Relaxed surfaces of CoGaS3 (P321)

Miller indices refer to the conventional cell with roughly a = 9.2 Å, c = 17.7 Å. A slab's termination, or an adsorbate's site, needn't be the most stable one. Unless it was free, the lattice is the bulk crystal's, which may come from another functional.

A (0001) slab (14 Co, 14 Ga and 42 S atoms), relaxed in r2SCAN+rVV10:
70
Lattice="9.1759 0 0 -4.588 7.9466 0 0 0 28.2702" pbc="T T F"
S 1.965 0.38 7.02
S 7.864 1.512 7.02
S 4.588 2.649 7.02
S 1.31 3.787 7.025
S -1.963 4.919 7.025
S 3.935 6.055 7.02
S 0.654 7.187 7.025
Ga 3.931 0.758 8.123
Ga 0.654 1.893 8.123
Ga 6.554 3.025 8.123
Ga 3.279 4.164 8.123
Ga 0 5.298 8.133
Ga -3.276 6.434 8.123
Ga 2.622 7.567 8.123
S 3.928 0.759 10.339
S 0.654 1.896 10.34
S 6.555 3.022 10.339
S 3.281 4.165 10.339
S -3.273 6.433 10.34
S 2.619 7.565 10.34
S 0 5.298 10.353
Co 0 0 11.378
Co 5.895 1.131 11.38
Co 2.62 2.276 11.38
Co -0.658 3.407 11.388
Co 5.249 4.54 11.38
Co 1.967 5.673 11.388
Co -1.309 6.813 11.388
S 1.965 0.399 12.539
S 7.848 1.503 12.539
S 3.951 6.045 12.539
S 4.588 2.649 12.554
S 1.307 3.784 12.555
S -1.964 4.923 12.555
S 0.658 7.186 12.555
S 5.246 0.76 15.715
S -0.637 1.901 15.731
S 2.623 3.024 15.715
S 5.895 4.163 15.715
S 0 5.298 15.716
S 3.26 6.444 15.731
S -2.623 7.548 15.731
Co 0 0 16.892
Co 3.279 1.133 16.882
Co 6.555 2.273 16.882
Co 0.661 3.406 16.89
Co 3.93 4.54 16.882
Co -1.968 5.671 16.89
Co 1.307 6.816 16.89
S 7.207 0.382 17.93
S 1.315 1.514 17.93
S 4.588 2.649 17.917
S -1.307 3.781 17.932
S 1.967 4.924 17.932
S 5.242 6.051 17.93
S -0.66 7.188 17.932
Ga 7.21 0.38 20.147
Ga 1.312 1.512 20.147
Ga 4.588 2.649 20.137
Ga -1.309 3.783 20.147
Ga 1.966 4.921 20.147
Ga 5.242 6.054 20.147
Ga -0.657 7.189 20.147
S 5.242 0.759 21.245
S 2.625 3.028 21.245
S 5.898 4.16 21.245
S 0 5.298 21.25
S -0.653 1.892 21.25
S 3.277 6.435 21.25
S -2.623 7.567 21.25

A (0001) slab (14 Co, 14 Ga and 42 S atoms), relaxed in r2SCAN+rVV10:
70
Lattice="9.1759 0 0 -4.588 7.9466 0 0 0 28.5639" pbc="T T F"
S 5.244 0.757 7.011
S -0.655 1.893 7.011
S 2.621 3.027 7.011
S 5.899 4.163 7.011
S 0 5.298 7.012
S 3.276 6.432 7.011
S -2.621 7.568 7.011
Co 0 0 8.178
Co 3.278 1.135 8.178
Co 6.554 2.271 8.178
Co 0.655 3.406 8.179
Co 3.932 4.54 8.178
Co -1.966 5.676 8.179
Co 1.311 6.811 8.179
S 7.208 0.381 9.215
S 1.313 1.514 9.215
S 4.588 2.649 9.218
S -1.311 3.786 9.222
S 1.965 4.918 9.222
S 5.242 6.052 9.215
S -0.653 7.189 9.222
Ga 7.207 0.385 11.43
Ga 1.317 1.513 11.43
Ga 4.588 2.649 11.436
Ga -1.312 3.791 11.44
Ga 1.961 4.915 11.44
Ga 5.239 6.049 11.43
Ga -0.649 7.188 11.44
S 5.245 0.761 12.543
S -0.648 1.895 12.526
S 2.624 3.024 12.543
S 5.894 4.162 12.543
S 3.271 6.438 12.526
S -2.623 7.56 12.526
S 0 5.298 12.551
S 1.965 0.386 16.038
S 7.859 1.509 16.038
S 4.588 2.649 16.013
S 1.306 3.785 16.021
S -1.964 4.923 16.021
S 3.94 6.052 16.038
S 0.657 7.186 16.021
Ga 3.939 0.759 17.124
Ga 0.651 1.897 17.133
Ga 6.549 3.032 17.124
Ga 3.276 4.156 17.124
Ga 0 5.298 17.127
Ga -3.271 6.434 17.133
Ga 2.619 7.562 17.133
S 3.935 0.757 19.342
S 0.654 1.894 19.349
S 6.553 3.029 19.342
S 3.277 4.16 19.342
S 0 5.298 19.346
S -3.274 6.433 19.349
S 2.62 7.566 19.349
Co 0 0 20.386
Co 5.899 1.135 20.385
Co 2.622 2.27 20.385
Co -0.656 3.406 20.386
Co 5.243 4.541 20.385
Co 1.966 5.675 20.386
Co -1.31 6.812 20.386
S 1.967 0.379 21.553
S 7.864 1.514 21.553
S 4.588 2.649 21.552
S 1.311 3.783 21.553
S -1.967 4.92 21.553
S 3.933 6.053 21.553
S 0.656 7.19 21.553
